Relaxed structures from a DFT study of Ni on Si's site at the Lomer edge dislocation in Si (Fd-3m)

They can include metastable forms and reference structures, such as a clean host or a free molecule. Learned potentials proposed many of the starting structures, and made any amorphous part.

The defect in the dipole's cell (NiSi559, net moment 2 μB), relaxed in r2SCAN:
560
Lattice="19.118 -19.3038 -1.9265 19.1181 19.3038 1.9234 0 0 15.3992" pbc="T T T"
Si 19.151 -17.243 -0.002
Si 21.185 -15.867 -0.002
Si 17.324 -15.845 -0.002
Si 15.881 -11.681 -0.001
Si 19.617 -11.742 -0.002
Si 23.463 -11.735 -0.002
Si 12.099 -11.58 -0.001
Si 25.446 -10.373 -0.002
Si 10.187 -10.285 -0.001
Si 14.026 -10.311 -0.001
Si 17.773 -10.32 -0.002
Si 21.543 -10.349 -0.002
Si 8.273 -6.464 -0.001
Si 12.116 -6.465 -0.001
Si 15.821 -6.315 -0.001
Si 19.532 -6.194 -0.002
Si 23.399 -6.168 -0.003
Si 27.354 -6.04 -0.003
Si 31.277 -6.04 -0.003
Si 10.195 -5.232 -0.001
Si 6.491 -5.014 0
Si 13.9 -5.018 -0.001
Si 17.577 -4.82 -0.001
Si 21.399 -4.807 -0.002
Si 25.294 -4.742 -0.002
Si 33.337 -4.743 -0.003
Si 29.316 -4.577 -0.003
Si 9.006 -1.237 -0.001
Si 11.39 -1.238 0
Si 5.407 -0.759 0.001
Si 14.991 -0.761 0
Si 1.531 -0.704 0.001
Si 18.871 -0.704 0.004
Si 22.756 -0.655 0.007
Si 35.893 -0.664 -0.001
Si 31.956 -0.552 -0.005
Si 26.698 -0.535 0.001
Si 18.835 -18.592 1.923
Si 17.553 -14.489 1.92
Si 21.379 -14.496 1.922
Si 19.512 -13.112 1.921
Si 23.386 -13.138 1.922
Si 15.8 -12.996 1.92
Si 10.192 -9.004 1.923
Si 14.036 -9.021 1.921
Si 17.777 -8.984 1.923
Si 21.548 -8.957 1.922
Si 25.448 -8.937 1.922
Si 29.314 -8.931 1.922
Si 8.262 -7.738 1.925
Si 12.124 -7.741 1.923
Si 15.882 -7.631 1.923
Si 19.624 -7.563 1.923
Si 23.469 -7.571 1.922
Si 27.377 -7.487 1.922
Si 10.196 -3.987 1.924
Si 6.585 -3.713 1.925
Si 13.809 -3.717 1.924
Si 17.394 -3.462 1.923
Si 21.227 -3.435 1.923
Si 25.176 -3.344 1.922
Si 33.461 -3.346 1.923
Si 29.316 -3.116 1.923
Si 8.508 -2.471 1.924
Si 11.886 -2.474 1.924
Si 4.985 -2.093 1.925
Si 15.41 -2.097 1.923
Si 19.208 -2.057 1.923
Si 23.072 -2.023 1.923
Si 35.563 -2.021 1.922
Si 27.07 -1.897 1.923
Si 31.565 -1.9 1.922
Si 7.935 1.899 1.924
Si 12.471 1.898 1.924
Si 3.917 2.026 1.924
Si 16.506 2.026 1.924
Si 20.433 2.066 1.924
Si 24.379 2.126 1.923
Si 34.425 2.107 1.922
Ni 27.31 2.185 1.922
Si 30.832 2.51 1.922
Si 10.201 3.112 1.924
Si 6.033 3.344 1.924
Si 14.376 3.342 1.924
Si 18.366 3.437 1.924
Si 22.28 3.472 1.924
Si 32.802 3.725 1.922
Si 28.864 3.75 1.923
Si 25.931 3.892 1.922
Si 8.257 7.481 1.924
Si 12.135 7.48 1.924
Si 16.045 7.568 1.924
Si 19.889 7.564 1.924
Si 23.613 7.641 1.923
Si 27.373 7.758 1.923
Si 10.196 8.922 1.924
Si 14.063 8.931 1.924
Si 17.961 8.956 1.924
Si 21.723 8.998 1.923
Si 25.456 9.026 1.923
Si 23.68 13.004 1.923
Si 16.112 13.135 1.924
Si 19.975 13.114 1.924
Si 18.11 14.501 1.924
Si 21.926 14.495 1.924
Si 19.187 -17.248 3.847
Si 21.205 -15.866 3.847
Si 17.375 -15.844 3.847
Si 15.878 -11.684 3.845
Si 19.615 -11.743 3.846
Si 23.462 -11.735 3.846
Si 12.082 -11.603 3.817
Si 25.446 -10.373 3.847
Si 14.013 -10.327 3.831
Si 17.77 -10.322 3.846
Si 21.542 -10.349 3.846
Si 12.116 -6.467 3.848
Si 15.822 -6.315 3.847
Si 19.532 -6.195 3.848
Si 23.399 -6.168 3.848
Si 27.354 -6.04 3.848
Si 31.277 -6.041 3.848
Si 10.195 -5.232 3.849
Si 6.491 -5.014 3.85
Si 13.899 -5.019 3.848
Si 17.577 -4.821 3.847
Si 21.399 -4.807 3.847
Si 25.294 -4.743 3.847
Si 33.337 -4.743 3.848
Si 29.316 -4.577 3.848
Si 9.007 -1.237 3.849
Si 11.39 -1.238 3.848
Si 5.407 -0.759 3.849
Si 14.992 -0.76 3.846
Si 1.531 -0.703 3.848
Si 18.871 -0.706 3.844
Si 22.756 -0.656 3.839
Si 35.892 -0.664 3.845
Si 31.956 -0.552 3.849
Si 26.697 -0.535 3.844
Si 7.544 0.548 3.849
Si 12.854 0.547 3.849
Si 3.596 0.671 3.849
Si 16.805 0.669 3.848
Si 20.691 0.708 3.848
Si 34.077 0.76 3.848
Si 28.142 1.273 3.82
Si 10.197 4.572 3.849
Si 6.163 4.741 3.848
Si 14.231 4.739 3.848
Si 18.133 4.805 3.846
Si 21.958 4.814 3.846
Si 32.988 5.02 3.841
Si 29.217 5.143 3.777
Si 8.23 6.033 3.848
Si 12.163 6.032 3.848
Si 16.125 6.164 3.847
Si 19.996 6.192 3.844
Si 31.153 6.4 3.81
Si 17.96 10.347 3.849
Si 21.724 10.33 3.85
Si 25.455 10.306 3.85
Si 14.061 10.366 3.849
Si 16.04 11.732 3.849
Si 19.878 11.748 3.849
Si 23.612 11.693 3.849
Si 12.133 11.816 3.849
Si 18.288 15.871 3.849
Si 22.115 15.85 3.849
Si 20.304 17.254 3.848
Si 10.198 -10.274 3.855
Si 8.274 -6.464 3.85
Si 24.585 0.761 3.852
Si 30.499 1.232 3.852
Si 25.61 5.082 3.881
Si 23.672 6.343 3.856
Si 27.397 6.514 3.871
Si 18.842 -18.59 5.773
Si 17.569 -14.487 5.772
Si 21.387 -14.496 5.772
Si 19.522 -13.108 5.772
Si 23.39 -13.137 5.772
Si 15.816 -12.993 5.773
Si 10.199 -8.999 5.779
Si 14.031 -9.031 5.76
Si 17.776 -8.986 5.772
Si 21.547 -8.958 5.771
Si 25.448 -8.938 5.772
Si 29.314 -8.932 5.772
Si 8.264 -7.738 5.776
Si 12.129 -7.738 5.776
Si 15.878 -7.638 5.766
Si 19.623 -7.564 5.772
Si 23.467 -7.573 5.772
Si 27.377 -7.489 5.772
Si 10.197 -3.986 5.774
Si 6.585 -3.712 5.774
Si 13.811 -3.715 5.771
Si 17.394 -3.462 5.772
Si 21.229 -3.43 5.769
Si 25.175 -3.34 5.769
Si 33.462 -3.345 5.774
Si 29.321 -3.119 5.776
Si 8.509 -2.471 5.773
Si 11.887 -2.473 5.773
Si 4.985 -2.092 5.774
Si 15.411 -2.094 5.771
Si 19.207 -2.054 5.771
Si 23.074 -2.014 5.768
Si 35.563 -2.017 5.771
Si 27.081 -1.899 5.774
Si 31.566 -1.9 5.775
Si 7.937 1.898 5.774
Si 12.457 1.896 5.773
Si 3.931 2.025 5.774
Si 16.463 2.021 5.772
Si 20.324 2.052 5.771
Si 24.123 2.098 5.77
Si 34.506 2.098 5.77
Si 27.621 2.455 5.77
Si 30.986 2.482 5.767
Si 10.197 3.11 5.773
Si 6.039 3.344 5.773
Si 14.354 3.341 5.773
Si 18.305 3.435 5.772
Si 22.134 3.457 5.772
Si 25.715 3.725 5.77
Si 32.91 3.722 5.769
Si 29.289 3.992 5.763
Si 8.256 7.481 5.773
Si 12.135 7.48 5.773
Si 16.046 7.566 5.773
Si 19.891 7.561 5.771
Si 23.612 7.643 5.785
Si 27.385 7.78 5.792
Si 10.196 8.922 5.773
Si 14.063 8.93 5.773
Si 17.963 8.953 5.772
Si 21.722 8.998 5.777
Si 25.454 9.028 5.778
Si 23.68 13.004 5.774
Si 16.112 13.135 5.774
Si 19.975 13.114 5.775
Si 18.11 14.501 5.774
Si 21.926 14.495 5.774
Si 19.191 -17.247 7.698
Si 21.209 -15.865 7.698
Si 17.381 -15.842 7.698
Si 15.886 -11.681 7.699
Si 19.621 -11.741 7.698
Si 23.464 -11.735 7.697
Si 12.116 -11.562 7.699
Si 25.447 -10.372 7.697
Si 10.193 -10.286 7.699
Si 14.039 -10.298 7.699
Si 17.776 -10.32 7.699
Si 21.546 -10.348 7.698
Si 8.275 -6.462 7.699
Si 12.122 -6.461 7.698
Si 15.816 -6.325 7.697
Si 19.532 -6.194 7.696
Si 23.398 -6.168 7.695
Si 27.353 -6.041 7.697
Si 31.278 -6.042 7.698
Si 10.198 -5.231 7.699
Si 6.492 -5.013 7.699
Si 13.904 -5.015 7.698
Si 17.573 -4.826 7.696
Si 21.399 -4.804 7.695
Si 25.293 -4.742 7.695
Si 33.337 -4.744 7.698
Si 29.316 -4.58 7.698
Si 9.006 -1.238 7.698
Si 11.389 -1.24 7.699
Si 5.409 -0.76 7.699
Si 14.984 -0.763 7.698
Si 1.535 -0.705 7.699
Si 18.856 -0.711 7.697
Si 22.732 -0.666 7.697
Si 35.897 -0.665 7.697
Si 26.671 -0.552 7.697
Si 31.956 -0.544 7.696
Si 7.545 0.549 7.699
Si 12.848 0.547 7.698
Si 3.599 0.672 7.699
Si 16.793 0.668 7.698
Si 20.667 0.709 7.698
Si 24.541 0.766 7.698
Si 34.089 0.767 7.697
Si 28.122 1.239 7.704
Si 30.499 1.246 7.695
Si 10.196 4.571 7.699
Si 6.166 4.741 7.698
Si 14.225 4.739 7.698
Si 18.121 4.806 7.697
Si 21.936 4.815 7.697
Si 25.61 5.028 7.695
Si 33.007 5.023 7.695
Si 29.301 5.233 7.695
Si 8.231 6.033 7.699
Si 12.16 6.032 7.698
Si 16.117 6.165 7.698
Si 19.984 6.195 7.698
Si 23.683 6.315 7.698
Si 27.39 6.48 7.699
Si 31.22 6.467 7.694
Si 17.96 10.346 7.698
Si 21.723 10.331 7.702
Si 25.455 10.308 7.703
Si 14.061 10.365 7.698
Si 16.04 11.731 7.699
Si 19.877 11.748 7.7
Si 23.611 11.693 7.7
Si 12.134 11.815 7.699
Si 18.287 15.873 7.698
Si 22.115 15.852 7.697
Si 20.303 17.257 7.697
Si 18.842 -18.59 9.623
Si 17.569 -14.487 9.624
Si 21.387 -14.496 9.623
Si 19.522 -13.108 9.623
Si 23.39 -13.137 9.622
Si 15.816 -12.993 9.624
Si 10.199 -8.998 9.618
Si 14.032 -9.03 9.637
Si 17.778 -8.983 9.625
Si 21.547 -8.956 9.623
Si 25.447 -8.937 9.623
Si 29.314 -8.932 9.622
Si 8.264 -7.738 9.623
Si 12.129 -7.737 9.621
Si 15.879 -7.636 9.63
Si 19.625 -7.56 9.623
Si 23.469 -7.57 9.622
Si 27.376 -7.489 9.623
Si 10.196 -3.986 9.624
Si 6.584 -3.713 9.624
Si 13.809 -3.717 9.624
Si 17.39 -3.465 9.621
Si 21.221 -3.436 9.622
Si 25.166 -3.346 9.622
Si 33.461 -3.343 9.622
Si 29.316 -3.117 9.622
Si 8.508 -2.471 9.623
Si 11.886 -2.473 9.624
Si 4.985 -2.092 9.624
Si 15.407 -2.096 9.623
Si 19.201 -2.057 9.622
Si 23.063 -2.02 9.622
Si 35.565 -2.018 9.622
Si 27.063 -1.903 9.622
Si 31.565 -1.895 9.622
Si 7.938 1.898 9.624
Si 12.454 1.896 9.624
Si 3.933 2.025 9.624
Si 16.458 2.021 9.623
Si 20.316 2.053 9.623
Si 24.112 2.099 9.623
Si 34.512 2.1 9.621
Si 27.617 2.475 9.622
Si 30.995 2.478 9.622
Si 10.195 3.11 9.624
Si 6.04 3.344 9.624
Si 14.35 3.342 9.624
Si 18.299 3.437 9.623
Si 22.125 3.459 9.623
Si 25.702 3.729 9.622
Si 32.915 3.724 9.622
Si 29.303 3.989 9.622
Si 8.257 7.481 9.624
Si 12.134 7.48 9.624
Si 16.043 7.567 9.624
Si 19.885 7.563 9.623
Si 23.615 7.628 9.623
Si 27.379 7.754 9.622
Si 10.196 8.922 9.624
Si 14.062 8.93 9.624
Si 17.96 8.955 9.624
Si 21.725 8.99 9.623
Si 25.456 9.017 9.623
Si 23.68 13.008 9.622
Si 16.112 13.134 9.624
Si 19.974 13.117 9.623
Si 18.109 14.503 9.623
Si 21.925 14.497 9.623
Si 19.187 -17.248 11.549
Si 21.206 -15.866 11.548
Si 17.375 -15.844 11.548
Si 19.615 -11.742 11.549
Si 23.462 -11.735 11.548
Si 25.445 -10.373 11.548
Si 10.198 -10.274 11.543
Si 17.77 -10.321 11.549
Si 21.542 -10.349 11.548
Si 8.274 -6.464 11.548
Si 12.116 -6.466 11.549
Si 19.533 -6.192 11.549
Si 23.399 -6.167 11.549
Si 27.353 -6.04 11.547
Si 31.278 -6.042 11.546
Si 10.195 -5.232 11.549
Si 6.491 -5.014 11.549
Si 13.9 -5.018 11.55
Si 17.578 -4.818 11.55
Si 25.294 -4.741 11.549
Si 33.337 -4.743 11.546
Si 29.317 -4.58 11.546
Si 9.006 -1.238 11.548
Si 11.388 -1.24 11.549
Si 5.409 -0.76 11.55
Si 14.984 -0.762 11.549
Si 1.535 -0.705 11.55
Si 18.856 -0.712 11.548
Si 22.732 -0.667 11.549
Si 35.897 -0.665 11.547
Si 26.671 -0.552 11.547
Si 31.956 -0.544 11.548
Si 7.545 0.549 11.549
Si 12.848 0.547 11.549
Si 3.599 0.671 11.549
Si 16.793 0.669 11.548
Si 20.667 0.709 11.548
Si 24.541 0.766 11.548
Si 34.089 0.767 11.546
Si 28.122 1.239 11.54
Si 30.5 1.246 11.549
Si 10.196 4.571 11.549
Si 6.166 4.741 11.549
Si 14.225 4.739 11.549
Si 18.121 4.806 11.549
Si 21.936 4.815 11.55
Si 25.61 5.028 11.549
Si 33.007 5.022 11.549
Si 29.301 5.232 11.55
Si 8.231 6.033 11.549
Si 12.16 6.032 11.549
Si 16.117 6.165 11.549
Si 19.984 6.195 11.549
Si 23.683 6.315 11.547
Si 27.39 6.48 11.546
Si 17.96 10.346 11.549
Si 21.723 10.331 11.544
Si 25.455 10.308 11.543
Si 14.062 10.364 11.549
Si 16.041 11.731 11.549
Si 19.877 11.749 11.547
Si 23.611 11.694 11.545
Si 12.134 11.814 11.549
Si 18.288 15.872 11.548
Si 22.115 15.852 11.548
Si 20.304 17.256 11.548
Si 15.878 -11.683 11.551
Si 12.083 -11.603 11.58
Si 14.013 -10.326 11.565
Si 15.823 -6.313 11.551
Si 21.4 -4.803 11.55
Si 31.22 6.467 11.551
Si 18.835 -18.592 13.473
Si 17.552 -14.489 13.475
Si 21.379 -14.496 13.473
Si 19.512 -13.111 13.474
Si 23.386 -13.138 13.473
Si 15.8 -12.995 13.476
Si 10.192 -9.004 13.474
Si 14.036 -9.021 13.476
Si 17.777 -8.984 13.473
Si 21.547 -8.957 13.472
Si 25.448 -8.937 13.472
Si 29.314 -8.931 13.472
Si 8.262 -7.738 13.473
Si 12.124 -7.741 13.474
Si 15.882 -7.631 13.474
Si 19.624 -7.563 13.473
Si 23.468 -7.572 13.472
Si 27.377 -7.488 13.472
Si 10.196 -3.986 13.474
Si 6.584 -3.713 13.474
Si 13.81 -3.715 13.475
Si 17.396 -3.458 13.475
Si 21.229 -3.429 13.476
Si 25.175 -3.34 13.475
Si 33.462 -3.345 13.471
Si 29.321 -3.118 13.469
Si 8.508 -2.471 13.474
Si 11.886 -2.473 13.475
Si 4.985 -2.092 13.475
Si 15.41 -2.095 13.474
Si 19.209 -2.051 13.476
Si 23.074 -2.013 13.478
Si 35.563 -2.018 13.472
Si 27.081 -1.899 13.47
Si 31.566 -1.9 13.47
Si 7.937 1.898 13.474
Si 12.457 1.896 13.474
Si 3.931 2.024 13.475
Si 16.464 2.021 13.474
Si 20.324 2.052 13.475
Si 24.123 2.098 13.476
Si 34.506 2.098 13.473
Si 27.621 2.455 13.474
Si 30.986 2.482 13.477
Si 10.197 3.11 13.474
Si 6.039 3.344 13.474
Si 14.354 3.341 13.475
Si 18.306 3.435 13.475
Si 22.134 3.457 13.475
Si 25.715 3.725 13.475
Si 32.91 3.722 13.475
Si 29.29 3.992 13.482
Si 8.256 7.481 13.474
Si 12.135 7.479 13.474
Si 16.046 7.566 13.475
Si 19.891 7.561 13.475
Si 23.612 7.643 13.461
Si 27.385 7.78 13.452
Si 10.196 8.922 13.474
Si 14.063 8.929 13.475
Si 17.963 8.953 13.475
Si 21.722 8.998 13.468
Si 25.454 9.028 13.467
Si 23.68 13.004 13.472
Si 16.112 13.135 13.473
Si 19.975 13.115 13.473
Si 18.11 14.501 13.473
Si 21.926 14.495 13.473
Si 7.544 0.548 15.399
Si 12.854 0.546 15.399
Si 3.596 0.671 15.399
Si 16.805 0.668 15.398
Si 20.692 0.709 15.398
Si 24.585 0.761 15.394
Si 34.077 0.76 15.395
Si 30.499 1.233 15.392
Si 28.142 1.273 15.423
Si 10.197 4.572 15.399
Si 6.163 4.741 15.399
Si 14.231 4.739 15.4
Si 18.133 4.805 15.401
Si 21.958 4.814 15.401
Si 32.987 5.02 15.403
Si 25.61 5.083 15.363
Si 8.23 6.033 15.399
Si 12.163 6.032 15.4
Si 16.125 6.163 15.4
Si 19.996 6.192 15.403
Si 23.672 6.343 15.389
Si 31.153 6.401 15.433
Si 27.397 6.514 15.373
Si 17.96 10.347 15.398
Si 21.724 10.33 15.396
Si 25.455 10.306 15.396
Si 14.061 10.366 15.399
Si 16.04 11.732 15.398
Si 19.878 11.748 15.397
Si 23.612 11.693 15.397
Si 12.133 11.816 15.398
Si 18.288 15.872 15.399
Si 22.115 15.851 15.398
Si 20.304 17.256 15.398
Si 29.217 5.143 15.468
